Relaxed structures from a DFT study of an O vacancy near the interface of amorphous HfO2 on amorphous In2O3

They can include metastable forms and reference structures, such as a clean host or a free molecule. Learned potentials proposed many of the starting structures, and made any amorphous part.

A reaction's end (H2Hf40In52O157), relaxed in r2SCAN:
251
Lattice="11 0 0 0 11 0 0 0 26.2338" pbc="T T T"
O 10.89 9.493 0.006
Hf 7.723 8.136 0.215
Hf 5.557 5.499 0.318
O 9.528 7.168 0.282
O 5.832 9.475 0.257
O 10.985 4.568 0.386
O 3.869 6.464 0.526
In 9.84 0.235 0.629
O 1.063 0.844 0.558
In 1.789 5.703 0.596
O 7.734 0.863 0.732
O 2.714 3.687 0.988
O 2.787 9.69 1.107
In 5.727 0.354 1.385
In 0.754 2.916 1.405
In 4.308 8.303 1.415
O 3.777 1.283 1.588
O 6.481 7.197 1.635
O 8.655 9.349 1.672
O 9.893 1.994 1.883
In 10.711 8.341 1.904
In 7.922 2.884 2.036
O 5.569 4.624 2.097
O 1.503 7.273 2.08
In 2.113 0.165 2.443
O 6.093 2.034 2.624
In 4.177 3.087 2.689
O 0.993 4.781 2.879
O 8.244 4.745 3.021
O 0.185 10.208 3.064
O 5.616 10.189 3.231
O 1.36 1.972 3.282
In 7.48 9.201 3.343
In 6.488 5.954 3.447
O 4.241 7.527 3.4
In 10.137 5.364 3.621
In 2.347 6.466 3.792
O 10.017 7.484 3.755
In 10.272 1.445 3.908
O 8.23 2.013 4.088
O 3.48 4.532 4.162
O 7.148 7.591 4.503
O 2.662 10.583 4.496
In 6.324 0.972 4.568
O 4.338 2.021 4.643
O 10.404 3.44 4.745
In 1.548 3.636 4.65
In 4.217 9.075 4.854
In 0.769 9.612 5.042
O 7.87 10.448 4.955
O 2.219 8.072 5.281
O 6.4 5.025 5.411
In 8.285 3.599 5.511
O 1.242 5.614 5.56
O 10.682 0.491 5.691
O 9.211 5.514 5.678
In 8.934 7.544 5.67
In 4.775 3.739 5.809
In 3.176 0.903 6.125
O 6.674 2.402 6.226
O 5.071 10.718 6.179
O 1.81 2.586 6.42
O 10.343 8.918 6.479
O 4.595 7.943 6.646
In 8.961 10.57 6.681
In 10.734 4.993 7.039
In 2.593 6.763 6.993
In 5.993 6.362 7.14
O 4.147 5.23 7.204
O 7.545 7.914 7.2
O 9.611 3.15 7.428
In 0.297 1.621 7.513
O 4.182 2.371 7.474
O 1.866 10.938 7.594
In 5.972 1.389 7.884
In 5.681 9.359 7.894
O 1.537 5.075 8.149
O 7.375 10.786 8.11
O 10.054 6.528 8.315
O 10.097 0.132 8.398
In 2.944 3.659 8.545
O 7.25 5.2 8.605
O 1.69 7.746 8.58
In 0.351 9.31 8.601
In 8.226 7.206 9.11
O 4.695 10.979 9.05
O 5.9 7.695 9.151
O 1.452 2.227 9.316
In 8.663 3.546 9.335
In 2.637 0.415 9.582
O 6.584 2.445 9.596
In 0.687 6.146 9.734
O 9.522 8.888 9.719
O 10.404 4.442 9.999
In 8.604 10.834 10.013
O 3.996 4.422 10.124
In 5.997 4.542 10.197
O 1.318 10.055 10.419
O 9.298 1.847 10.604
In 5.569 0.919 10.884
O 6.651 10.063 10.941
In 0.338 2.936 11.052
O 3.585 1.461 11.179
O 7.841 7.335 11.226
In 5.662 8.055 11.214
O 7.792 4.299 11.299
O 1.643 4.795 11.528
O 0.469 7.256 11.472
O 3.555 7.585 11.498
O 5.695 5.951 11.775
In 9.614 8.255 11.837
In 3.614 5.493 11.985
In 1.953 8.801 12.006
O 9.024 10.331 12.084
H 4.047 10.614 12.082
In 8.305 2.636 12.418
H 4.528 10.114 12.372
O 6.712 1.289 12.541
O 0.949 1.633 12.663
In 7.598 5.836 12.815
O 10.239 3.682 12.865
In 0.182 5.541 12.921
In 3.017 2.317 13.032
O 4.493 3.729 13.088
In 10.577 0.027 13.248
In 7.19 10.321 13.221
O 5.682 8.809 13.305
O 9.43 6.703 13.403
O 10.925 8.978 13.386
O 9.268 1.561 13.984
O 7.269 3.703 14.191
O 1.639 3.897 14.198
O 3.918 6.03 14.18
In 2.334 10.269 14.409
O 3.675 1.014 14.509
Hf 0.151 2.627 14.584
O 6.489 6.277 14.604
O 0.75 6.414 14.745
Hf 5.357 4.337 14.811
O 8.58 9.123 14.791
Hf 4.787 7.887 14.882
O 6.917 0.344 15.135
O 0.585 0.542 15.065
Hf 10.425 8.038 15.147
Hf 2.391 5.487 15.521
Hf 7.953 2.222 15.562
O 9.714 3.603 15.638
O 1.243 8.842 15.636
O 3.927 9.68 15.761
O 3.606 3.853 15.932
Hf 4.912 0.589 16.092
O 5.912 2.589 16.175
O 6.157 8.37 16.15
O 9.268 6.452 16.275
O 3.354 7.137 16.357
O 9.157 0.845 16.538
Hf 8.099 10.089 16.51
O 0.914 2.435 16.584
Hf 7.258 6.801 16.551
O 5.773 5.32 16.73
O 10.106 9.431 16.901
Hf 0.123 0.711 17.32
Hf 9.443 4.666 17.293
Hf 2.245 8.518 17.317
O 1.734 5.022 17.374
O 8.056 3.181 17.452
O 6.226 10.694 17.452
O 3.67 1.094 17.557
Hf 2.591 3.085 17.636
O 7.962 8.339 17.807
O 1.518 10.372 17.905
Hf 6.272 3.934 18.008
O 0.677 7.467 18.091
O 7.71 5.562 18.276
O 4.436 3.356 18.544
O 10.64 4.409 18.802
Hf 9.954 8.604 18.814
O 8.472 10.4 18.793
O 1.553 1.651 18.925
O 10.139 1.502 19.007
O 3.242 9.012 19.111
Hf 6.576 9.663 19.105
Hf 2.953 0.118 19.345
O 5.886 7.805 19.349
Hf 1.24 5.801 19.36
O 2.165 3.868 19.623
O 3.175 6.237 19.579
O 9.096 7.168 19.916
O 4.982 10.687 19.919
Hf 0.281 2.88 20.109
O 6.147 4.446 20.078
Hf 7.174 6.381 20.23
O 10.489 9.879 20.262
Hf 8.973 0.574 20.407
Hf 4.118 3.633 20.515
Hf 4.051 7.664 20.479
O 7.225 1.775 20.583
O 0.537 7.413 20.617
O 3.693 1.67 20.782
O 7.207 10.207 21.046
O 0.325 4.891 21.17
O 1.955 10.711 21.183
O 9.618 2.448 21.316
O 8.461 5.1 21.294
Hf 5.654 0.745 21.538
O 5.498 6.651 21.503
Hf 0.871 9.072 21.727
Hf 7.468 3.461 21.825
Hf 9.935 6.502 21.829
O 1.122 2.436 21.976
O 3.226 4.687 21.97
O 7.823 7.559 21.997
O 2.814 8.044 22.027
O 5.398 2.821 22.151
O 9.338 0.098 22.369
O 10.032 8.495 22.636
O 4.276 10.897 22.725
Hf 2.502 1.037 22.802
Hf 8.068 9.532 22.87
Hf 1.348 4.419 23.003
O 6.48 4.766 23.187
O 0.682 6.439 23.183
Hf 10.258 1.75 23.268
Hf 6.499 6.788 23.38
O 6.802 0.301 23.503
O 8.241 2.756 23.503
Hf 4.46 4.376 23.609
O 6.177 8.816 23.634
O 0.84 0.559 23.801
O 3.015 2.795 23.805
O 1.175 9.008 23.814
O 9.244 6.255 23.899
O 10.783 3.621 23.983
O 4.582 6.415 23.977
Hf 2.638 7.286 24
O 2.521 5.206 24.488
Hf 5.043 10.285 24.537
Hf 10.482 7.851 24.686
O 8.592 8.994 24.793
O 3.157 0.417 24.861
O 3.535 8.896 24.911
O 9.383 1.097 25.009
Hf 7.453 1.744 25.092
In 9.413 4.693 25.289
O 6.905 6.545 25.42
O 4.986 3.879 25.512
Hf 1.794 10.082 25.543
O 5.498 1.122 25.57
O 1.283 7.342 25.597
In 3.547 2.237 25.871
O 7.854 3.568 26.169

A reaction's end (H2Hf40In52O157), relaxed in r2SCAN:
251
Lattice="11 0 0 0 11 0 0 0 26.2338" pbc="T T T"
O 10.897 9.49 0.004
Hf 7.731 8.128 0.211
Hf 5.556 5.503 0.305
O 9.537 7.162 0.28
O 5.842 9.473 0.253
O 10.978 4.564 0.393
O 3.867 6.465 0.515
In 9.843 0.227 0.64
O 1.064 0.845 0.559
In 1.792 5.688 0.586
O 7.738 0.86 0.741
O 2.714 3.682 0.987
O 2.788 9.69 1.106
In 5.727 0.354 1.379
In 0.753 2.909 1.401
In 4.309 8.303 1.401
O 3.78 1.284 1.587
O 6.474 7.194 1.617
O 8.664 9.342 1.665
O 9.894 1.99 1.894
In 10.724 8.334 1.892
In 7.921 2.878 2.027
O 5.567 4.623 2.084
O 1.512 7.261 2.066
In 2.114 0.167 2.439
O 6.095 2.03 2.628
In 4.182 3.089 2.686
O 0.994 4.768 2.878
O 8.237 4.743 3.005
O 0.189 10.201 3.051
O 5.606 10.186 3.217
O 1.355 1.969 3.284
In 7.475 9.218 3.327
In 6.479 5.96 3.431
O 4.244 7.521 3.386
In 10.132 5.352 3.592
O 10.054 7.473 3.748
In 2.346 6.465 3.782
In 10.271 1.459 3.922
O 8.232 2.031 4.093
O 3.483 4.542 4.157
O 7.17 7.592 4.468
O 2.658 10.589 4.493
In 6.316 0.979 4.568
O 4.325 2.037 4.641
In 1.565 3.625 4.646
O 10.419 3.45 4.78
In 4.21 9.079 4.825
O 7.885 10.466 4.926
In 0.774 9.614 5.025
O 2.217 8.07 5.271
O 6.384 5.049 5.402
In 8.264 3.61 5.505
O 9.193 5.514 5.642
O 1.262 5.61 5.553
In 8.958 7.547 5.635
O 10.691 0.489 5.693
In 4.764 3.759 5.812
In 3.183 0.9 6.132
O 5.074 10.725 6.128
O 6.655 2.429 6.214
O 1.802 2.568 6.425
O 10.365 8.918 6.474
O 4.594 7.964 6.616
In 8.969 10.568 6.665
In 10.725 4.947 6.967
In 2.59 6.753 6.981
In 5.995 6.401 7.11
O 7.574 7.951 7.145
O 4.149 5.249 7.229
O 9.589 3.14 7.445
In 0.302 1.613 7.534
O 4.181 2.395 7.46
O 1.873 10.908 7.604
In 5.7 9.404 7.834
In 5.986 1.44 7.896
O 1.501 5.016 8.125
O 7.387 10.83 8.058
O 10.029 6.481 8.255
O 10.104 0.131 8.398
In 2.924 3.631 8.557
O 7.235 5.216 8.611
O 1.699 7.704 8.6
In 0.356 9.288 8.563
O 4.714 0.027 8.988
In 8.226 7.23 9.06
O 5.939 7.709 9.059
In 8.613 3.556 9.347
O 1.468 2.179 9.36
In 2.656 0.326 9.601
O 6.562 2.503 9.611
In 0.615 6.079 9.675
O 9.532 8.883 9.669
In 8.625 10.857 9.999
O 10.337 4.431 10.065
O 3.946 4.368 10.172
In 5.935 4.631 10.183
O 1.263 10.011 10.42
O 9.265 1.876 10.633
H 3.863 8.874 10.787
O 6.714 10.148 10.824
In 5.581 0.933 10.895
In 0.31 2.905 11.075
In 5.623 8.256 11.082
O 7.827 7.413 11.171
O 3.586 1.204 11.276
O 7.676 4.343 11.368
O 0.463 7.202 11.39
O 1.618 4.753 11.521
O 5.508 6.147 11.672
In 9.666 8.288 11.784
In 2.005 8.666 11.843
In 3.573 5.338 12.124
O 9.039 10.315 12.069
In 8.278 2.669 12.477
O 6.734 1.262 12.551
O 0.932 1.595 12.692
In 7.559 5.977 12.702
O 10.228 3.688 12.895
In 0.19 5.549 12.91
O 3.171 7.387 12.929
In 3.026 2.187 13.04
O 4.569 3.542 12.995
H 2.603 10.167 12.963
O 5.711 8.83 13.175
In 7.205 10.316 13.241
O 9.454 6.771 13.343
O 0.127 8.99 13.287
In 10.548 10.991 13.29
O 9.287 1.549 14.018
O 1.677 3.839 14.165
O 7.269 3.541 14.274
O 4.064 5.595 14.309
O 6.495 6.216 14.462
Hf 4.773 7.552 14.494
O 3.77 1.026 14.594
Hf 0.146 2.632 14.595
O 8.673 9.196 14.701
In 2.311 10.414 14.708
Hf 5.345 4.063 14.847
O 0.695 6.297 14.815
O 0.56 0.544 15.109
Hf 10.444 7.995 15.108
O 6.94 0.316 15.174
Hf 2.4 5.39 15.529
Hf 7.988 2.165 15.645
O 1.247 8.815 15.588
O 9.731 3.594 15.68
O 5.997 8.284 15.91
O 3.579 3.67 15.963
O 3.346 7.132 16.123
O 3.751 9.799 16.105
Hf 4.941 0.522 16.21
O 9.181 6.468 16.208
O 5.949 2.499 16.315
Hf 7.149 6.816 16.476
Hf 8.142 10.035 16.498
O 9.203 0.78 16.594
O 0.936 2.432 16.604
O 5.799 5.222 16.633
O 10.08 9.252 16.874
Hf 2.377 8.528 17.237
Hf 9.414 4.719 17.285
Hf 0.145 0.751 17.394
O 1.842 5.005 17.406
O 8.098 3.181 17.507
O 6.293 10.649 17.488
O 3.708 1.114 17.675
Hf 2.619 3.032 17.684
O 7.824 8.329 17.722
O 1.492 10.341 17.896
Hf 6.298 3.927 18.024
O 0.757 7.436 18.059
O 7.659 5.585 18.259
O 4.447 3.425 18.566
O 10.659 4.443 18.765
Hf 10.068 8.568 18.835
O 8.556 10.306 18.811
O 10.11 1.536 19.027
O 1.523 1.611 18.963
O 3.215 8.969 19.118
Hf 6.633 9.601 19.117
Hf 1.278 5.801 19.331
Hf 2.951 0.073 19.364
O 5.873 7.772 19.355
O 3.217 6.198 19.609
O 2.163 3.838 19.656
O 9.078 7.191 19.883
O 4.989 10.607 19.935
Hf 0.266 2.905 20.122
O 6.178 4.428 20.107
Hf 7.173 6.363 20.228
O 10.565 9.889 20.264
Hf 8.986 0.55 20.412
Hf 4.127 3.629 20.53
Hf 4.063 7.654 20.492
O 7.237 1.753 20.577
O 0.514 7.425 20.572
O 3.722 1.649 20.762
O 7.238 10.197 21.046
O 0.325 4.894 21.166
O 1.986 10.695 21.217
O 9.614 2.452 21.335
O 8.481 5.094 21.282
Hf 5.658 0.723 21.518
O 5.508 6.639 21.518
Hf 0.893 9.059 21.735
Hf 7.486 3.447 21.817
Hf 9.94 6.502 21.816
O 1.124 2.43 21.98
O 3.237 4.685 21.986
O 7.838 7.549 21.994
O 2.815 8.024 22.036
O 5.41 2.806 22.153
O 9.359 0.089 22.37
O 10.044 8.492 22.63
O 4.292 10.901 22.733
Hf 2.511 1.034 22.811
Hf 8.079 9.526 22.874
Hf 1.356 4.421 22.999
O 6.498 4.753 23.184
O 0.695 6.447 23.164
Hf 10.267 1.749 23.276
Hf 6.519 6.775 23.38
O 6.821 0.284 23.508
O 8.25 2.749 23.51
Hf 4.479 4.364 23.611
O 6.187 8.803 23.634
O 0.853 0.56 23.817
O 3.027 2.792 23.807
O 1.184 9.005 23.822
O 9.258 6.249 23.891
O 10.795 3.62 23.987
O 4.602 6.398 24
Hf 2.652 7.277 24.011
O 2.52 5.201 24.493
Hf 5.058 10.279 24.536
Hf 10.491 7.847 24.682
O 8.604 8.986 24.793
O 3.17 0.413 24.865
O 3.544 8.892 24.915
O 9.393 1.086 25.016
Hf 7.464 1.732 25.09
In 9.412 4.689 25.284
O 6.93 6.528 25.418
O 4.992 3.871 25.516
Hf 1.798 10.087 25.539
O 5.508 1.118 25.567
O 1.282 7.327 25.592
In 3.554 2.236 25.87
O 7.862 3.557 26.166

A reaction's end (H2Hf40In52O157), relaxed in r2SCAN:
251
Lattice="11 0 0 0 11 0 0 0 26.2338" pbc="T T T"
O 10.889 9.493 0.006
Hf 7.723 8.135 0.216
Hf 5.556 5.499 0.318
O 9.528 7.168 0.283
O 5.831 9.474 0.258
O 10.984 4.567 0.386
O 3.868 6.464 0.526
In 9.839 0.235 0.63
O 1.062 0.844 0.557
In 1.788 5.702 0.599
O 7.734 0.862 0.732
O 2.714 3.687 0.987
O 2.786 9.691 1.106
In 5.727 0.354 1.385
In 0.754 2.915 1.404
In 4.307 8.304 1.414
O 3.777 1.283 1.588
O 6.481 7.196 1.634
O 8.655 9.349 1.672
O 9.892 1.994 1.883
In 10.711 8.342 1.904
In 7.921 2.884 2.036
O 5.569 4.624 2.096
O 1.504 7.275 2.081
In 2.112 0.165 2.443
O 6.093 2.034 2.624
In 4.177 3.087 2.689
O 0.994 4.783 2.877
O 8.243 4.745 3.022
O 0.184 10.209 3.063
O 5.616 10.19 3.232
O 1.36 1.973 3.282
In 7.48 9.203 3.343
In 6.488 5.955 3.446
O 4.242 7.527 3.399
In 10.137 5.365 3.62
In 2.348 6.467 3.793
O 10.018 7.486 3.755
In 10.272 1.447 3.908
O 8.23 2.014 4.088
O 3.48 4.534 4.161
O 7.148 7.592 4.503
O 2.661 10.584 4.496
In 6.324 0.974 4.568
O 4.338 2.023 4.643
In 1.548 3.637 4.649
O 10.405 3.441 4.745
In 4.217 9.076 4.853
In 0.768 9.613 5.041
O 7.869 10.449 4.956
O 2.22 8.074 5.281
O 6.399 5.027 5.41
In 8.284 3.6 5.51
O 1.242 5.616 5.559
O 10.683 0.492 5.691
O 9.211 5.515 5.678
In 8.934 7.545 5.67
In 4.774 3.74 5.809
In 3.175 0.904 6.125
O 6.674 2.404 6.226
O 5.071 10.72 6.179
O 1.81 2.587 6.42
O 10.343 8.919 6.479
O 4.595 7.945 6.645
In 8.962 10.571 6.681
In 10.734 4.994 7.038
In 2.593 6.764 6.993
In 5.993 6.364 7.14
O 4.147 5.231 7.204
O 7.545 7.915 7.2
O 9.611 3.152 7.428
In 0.297 1.622 7.513
O 4.182 2.373 7.474
O 1.867 10.939 7.595
In 5.972 1.39 7.884
In 5.681 9.361 7.893
O 1.537 5.076 8.149
O 7.376 10.787 8.109
O 10.054 6.528 8.314
O 10.097 0.133 8.398
In 2.944 3.661 8.545
O 7.25 5.201 8.605
O 1.691 7.747 8.58
In 0.351 9.312 8.601
In 8.226 7.207 9.109
O 4.695 10.98 9.05
O 5.9 7.696 9.151
O 1.452 2.229 9.316
In 8.663 3.548 9.335
In 2.638 0.417 9.583
O 6.584 2.446 9.596
In 0.686 6.147 9.733
O 9.522 8.889 9.718
O 10.404 4.444 10.001
In 8.604 10.835 10.012
O 3.997 4.424 10.123
In 5.998 4.543 10.197
O 1.319 10.056 10.419
O 9.298 1.848 10.604
In 5.569 0.92 10.885
O 6.651 10.064 10.94
In 0.338 2.936 11.052
O 3.586 1.464 11.179
O 7.842 7.336 11.226
In 5.663 8.056 11.213
O 7.792 4.299 11.299
O 1.643 4.795 11.529
O 0.469 7.256 11.471
O 3.555 7.586 11.496
O 5.696 5.952 11.775
In 9.614 8.255 11.837
In 3.614 5.494 11.985
In 1.954 8.801 12.006
O 9.024 10.331 12.083
H 4.047 10.62 12.088
In 8.305 2.636 12.418
H 4.527 10.116 12.372
O 6.712 1.289 12.541
O 0.95 1.633 12.663
In 7.598 5.837 12.815
O 10.239 3.682 12.865
In 0.182 5.541 12.921
In 3.017 2.318 13.033
O 4.494 3.73 13.088
In 10.577 0.027 13.247
In 7.191 10.321 13.221
O 5.682 8.808 13.305
O 9.43 6.703 13.402
O 10.925 8.978 13.386
O 9.268 1.561 13.984
O 7.269 3.703 14.191
O 1.639 3.897 14.198
O 3.918 6.031 14.179
In 2.335 10.27 14.409
O 3.676 1.014 14.508
Hf 0.151 2.626 14.584
O 6.49 6.276 14.604
O 0.751 6.413 14.745
Hf 5.358 4.337 14.811
O 8.58 9.123 14.791
Hf 4.788 7.887 14.882
O 6.917 0.344 15.135
O 0.586 0.542 15.065
Hf 10.425 8.038 15.147
Hf 2.391 5.487 15.521
Hf 7.953 2.222 15.562
O 9.714 3.602 15.638
O 1.244 8.841 15.636
O 3.929 9.68 15.761
O 3.606 3.853 15.932
Hf 4.912 0.589 16.092
O 6.159 8.37 16.15
O 5.913 2.589 16.176
O 9.268 6.452 16.275
O 3.355 7.137 16.357
O 9.158 0.844 16.538
Hf 8.099 10.088 16.509
O 0.914 2.434 16.584
Hf 7.258 6.8 16.551
O 5.773 5.32 16.731
O 10.107 9.431 16.901
Hf 0.123 0.71 17.32
Hf 9.443 4.665 17.293
Hf 2.245 8.518 17.318
O 1.734 5.021 17.374
O 8.057 3.181 17.452
O 6.226 10.693 17.452
O 3.67 1.093 17.557
Hf 2.592 3.085 17.636
O 7.963 8.338 17.807
O 1.519 10.372 17.904
Hf 6.272 3.933 18.008
O 0.677 7.466 18.091
O 7.711 5.561 18.276
O 4.437 3.355 18.544
O 10.64 4.408 18.802
Hf 9.954 8.603 18.814
O 8.472 10.399 18.793
O 1.553 1.65 18.926
O 10.139 1.501 19.007
O 3.242 9.011 19.111
Hf 6.576 9.662 19.105
Hf 2.953 0.118 19.345
O 5.886 7.804 19.35
Hf 1.24 5.8 19.361
O 2.165 3.867 19.623
O 3.175 6.237 19.579
O 9.097 7.168 19.917
O 4.982 10.687 19.918
Hf 0.281 2.879 20.109
O 6.147 4.445 20.079
Hf 7.174 6.38 20.23
O 10.49 9.878 20.262
Hf 8.974 0.573 20.407
Hf 4.118 3.632 20.515
Hf 4.051 7.663 20.48
O 7.225 1.774 20.584
O 0.537 7.412 20.618
O 3.693 1.669 20.782
O 7.207 10.206 21.046
O 0.325 4.889 21.17
O 1.956 10.71 21.183
O 9.619 2.447 21.316
O 8.461 5.099 21.294
Hf 5.655 0.744 21.539
O 5.498 6.65 21.503
Hf 0.871 9.071 21.728
Hf 7.469 3.46 21.826
Hf 9.935 6.501 21.829
O 1.123 2.435 21.976
O 3.227 4.686 21.97
O 7.823 7.558 21.997
O 2.814 8.042 22.028
O 5.398 2.82 22.151
O 9.338 0.097 22.369
O 10.033 8.494 22.636
O 4.277 10.896 22.725
Hf 2.502 1.036 22.802
Hf 8.068 9.531 22.87
Hf 1.349 4.418 23.003
O 6.48 4.765 23.186
O 0.682 6.438 23.184
Hf 10.258 1.749 23.268
Hf 6.5 6.787 23.381
O 6.802 0.3 23.504
O 8.241 2.755 23.503
Hf 4.461 4.375 23.609
O 6.177 8.815 23.634
O 0.84 0.558 23.801
O 3.015 2.795 23.804
O 1.175 9.006 23.815
O 9.244 6.254 23.9
O 10.784 3.62 23.983
O 4.583 6.414 23.978
Hf 2.638 7.284 24.001
O 2.521 5.205 24.488
Hf 5.043 10.284 24.537
Hf 10.482 7.85 24.687
O 8.592 8.992 24.793
O 3.157 0.417 24.86
O 3.535 8.896 24.912
O 9.384 1.096 25.009
Hf 7.453 1.742 25.092
In 9.412 4.691 25.288
O 6.906 6.543 25.42
O 4.987 3.879 25.512
Hf 1.793 10.082 25.542
O 5.498 1.121 25.57
O 1.282 7.34 25.598
In 3.547 2.237 25.871
O 7.854 3.566 26.169

A reaction's end (H2Hf40In52O157), relaxed in r2SCAN:
251
Lattice="11 0 0 0 11 0 0 0 26.2338" pbc="T T T"
O 10.894 9.502 0.011
Hf 7.724 8.156 0.207
O 5.846 9.489 0.241
Hf 5.543 5.521 0.311
O 9.527 7.172 0.269
O 10.987 4.585 0.395
O 3.864 6.495 0.531
In 9.843 0.246 0.614
O 1.073 0.848 0.557
In 1.787 5.724 0.609
O 7.738 0.879 0.727
O 2.718 3.703 0.986
O 2.8 9.691 1.108
In 5.734 0.367 1.372
In 0.764 2.926 1.403
In 4.338 8.325 1.434
O 3.782 1.292 1.579
O 6.487 7.229 1.648
O 8.664 9.362 1.663
O 9.907 2 1.865
In 10.705 8.358 1.914
In 7.932 2.879 2.027
O 5.557 4.644 2.088
O 1.487 7.285 2.098
In 2.124 0.167 2.439
O 6.094 2.049 2.614
In 4.176 3.095 2.683
O 1.002 4.788 2.88
O 8.233 4.728 3.047
O 0.192 10.216 3.083
O 5.626 10.172 3.19
O 1.373 1.974 3.278
In 7.483 9.17 3.326
In 6.477 5.952 3.449
O 4.243 7.512 3.404
In 10.138 5.362 3.615
O 9.959 7.475 3.729
In 2.344 6.466 3.799
In 10.286 1.422 3.885
O 8.244 1.976 4.059
O 3.48 4.531 4.17
In 6.332 0.95 4.536
O 7.114 7.588 4.52
O 2.688 10.566 4.468
O 4.342 2.014 4.62
O 10.403 3.428 4.713
In 1.544 3.633 4.656
In 4.231 9.053 4.858
O 7.879 10.419 4.937
In 0.803 9.633 5.07
O 2.226 8.065 5.295
O 6.399 5.013 5.406
In 8.296 3.581 5.473
O 1.23 5.609 5.562
O 10.689 0.486 5.682
O 9.216 5.503 5.682
In 8.917 7.532 5.661
In 4.781 3.722 5.799
In 3.195 0.892 6.092
O 5.104 10.697 6.128
O 6.684 2.388 6.183
O 1.818 2.576 6.421
O 10.34 8.898 6.465
O 4.606 7.913 6.645
In 8.969 10.574 6.658
In 2.598 6.726 6.994
In 10.721 4.97 7.054
In 5.998 6.329 7.136
O 4.154 5.197 7.223
O 7.545 7.887 7.213
O 4.202 2.341 7.445
O 9.605 3.111 7.395
In 0.316 1.587 7.513
O 1.88 10.895 7.501
In 5.991 1.35 7.824
In 5.729 9.314 7.868
O 1.544 5.024 8.134
O 7.399 10.765 8.096
O 10.053 6.511 8.341
O 10.114 0.089 8.382
In 2.944 3.602 8.526
O 7.246 5.169 8.6
O 1.684 7.68 8.584
In 0.281 9.192 8.551
O 4.712 10.921 8.956
In 8.208 7.167 9.135
O 5.899 7.654 9.157
O 1.492 2.148 9.322
In 8.653 3.489 9.31
In 2.646 0.301 9.5
O 6.592 2.415 9.544
In 0.693 6.057 9.743
O 9.485 8.855 9.727
O 10.432 4.332 9.922
In 8.648 10.815 10.017
O 3.989 4.258 10.168
In 5.985 4.511 10.181
O 1.279 9.976 10.29
O 9.284 1.816 10.598
In 5.606 0.852 10.786
O 6.646 10.022 10.903
In 0.356 2.887 11.068
O 3.629 1.16 11.171
In 5.616 8.027 11.208
O 7.782 4.287 11.282
O 7.821 7.307 11.255
O 0.385 7.192 11.445
O 3.495 7.528 11.437
O 1.613 4.812 11.509
O 5.655 5.912 11.765
In 1.874 8.709 11.843
In 9.594 8.253 11.862
In 3.588 5.422 11.993
O 8.997 10.302 12.108
In 8.296 2.621 12.401
O 6.674 1.299 12.486
O 1.057 1.765 12.727
H 2.308 10.397 12.684
O 10.198 3.69 12.839
In 7.591 5.814 12.816
In 3.126 2.096 12.944
In 0.184 5.526 12.976
O 4.424 3.655 13.108
O 5.614 8.84 13.232
In 7.082 10.341 13.172
O 0.133 8.941 13.34
O 9.426 6.737 13.444
In 10.235 10.795 13.701
H 3.104 8.464 13.922
O 9.25 1.605 14
O 7.242 3.68 14.187
O 3.945 5.976 14.189
O 1.508 4.078 14.267
O 3.749 0.909 14.524
Hf 0.184 2.638 14.53
In 2.374 10.242 14.543
O 6.472 6.264 14.585
O 8.792 9.361 14.669
Hf 5.327 4.318 14.807
O 0.765 6.481 14.784
Hf 4.747 7.877 14.824
O 6.91 0.354 15.132
O 0.604 0.533 15.092
Hf 10.472 8.003 15.178
Hf 2.396 5.508 15.544
Hf 7.955 2.234 15.587
O 9.712 3.604 15.642
O 1.229 8.9 15.695
O 3.58 3.841 15.928
O 6.342 8.498 15.918
O 3.909 9.707 16.028
Hf 4.933 0.581 16.171
O 5.913 2.603 16.213
O 9.214 6.482 16.257
O 3.402 7.155 16.37
O 9.167 0.816 16.53
Hf 7.216 6.829 16.541
Hf 8.074 10.06 16.51
O 0.938 2.446 16.564
O 5.754 5.335 16.721
O 10.047 9.323 16.896
Hf 9.43 4.682 17.28
Hf 2.331 8.574 17.333
Hf 0.135 0.77 17.35
O 1.75 5.045 17.394
O 8.062 3.192 17.471
O 6.268 10.727 17.493
O 3.67 1.14 17.603
Hf 2.589 3.107 17.649
O 7.89 8.34 17.833
O 1.492 10.398 17.939
Hf 6.269 3.955 18.009
O 0.715 7.491 18.086
O 7.694 5.577 18.273
O 4.428 3.412 18.549
O 10.636 4.441 18.788
Hf 9.986 8.61 18.835
O 8.503 10.392 18.793
O 1.529 1.682 18.934
O 10.118 1.551 19.007
Hf 6.595 9.671 19.137
O 3.218 9.04 19.169
Hf 2.944 0.149 19.372
Hf 1.243 5.834 19.352
O 5.858 7.826 19.361
O 2.157 3.891 19.639
O 3.181 6.252 19.594
O 9.099 7.178 19.909
O 4.984 10.709 19.921
Hf 0.268 2.924 20.119
O 6.149 4.465 20.084
Hf 7.172 6.398 20.22
O 10.504 9.909 20.272
Hf 8.977 0.594 20.405
Hf 4.111 3.667 20.52
Hf 4.049 7.675 20.508
O 7.226 1.792 20.58
O 0.527 7.447 20.612
O 3.687 1.699 20.782
O 7.218 10.232 21.05
O 0.316 4.922 21.172
O 1.951 10.743 21.204
O 9.611 2.478 21.32
O 8.453 5.127 21.296
Hf 5.65 0.771 21.537
O 5.505 6.66 21.515
Hf 0.872 9.098 21.738
Hf 7.467 3.48 21.821
Hf 9.929 6.527 21.83
O 1.115 2.467 21.984
O 3.224 4.718 21.98
O 7.826 7.589 21.985
O 2.807 8.057 22.047
O 5.396 2.843 22.148
O 9.341 0.124 22.367
O 10.034 8.52 22.64
O 4.276 10.92 22.723
Hf 2.498 1.062 22.814
Hf 8.073 9.556 22.874
Hf 1.343 4.447 23.009
O 6.484 4.777 23.195
O 0.668 6.462 23.196
Hf 10.256 1.779 23.269
Hf 6.523 6.797 23.382
O 6.803 0.317 23.499
O 8.237 2.769 23.497
Hf 4.463 4.397 23.612
O 6.185 8.828 23.632
O 0.836 0.586 23.807
O 3.016 2.819 23.81
O 1.176 9.029 23.825
O 9.219 6.282 23.892
O 10.775 3.652 23.988
O 4.598 6.43 23.994
Hf 2.647 7.304 24.016
O 2.521 5.228 24.492
Hf 5.049 10.3 24.53
Hf 10.487 7.871 24.688
O 8.601 9.021 24.796
O 3.158 0.432 24.86
O 3.543 8.915 24.908
O 9.382 1.115 25.003
Hf 7.455 1.767 25.088
In 9.412 4.734 25.303
O 6.909 6.559 25.429
O 4.987 3.896 25.514
O 5.501 1.14 25.562
O 1.287 7.361 25.605
Hf 1.802 10.094 25.553
In 3.551 2.252 25.869
O 7.863 3.584 26.167
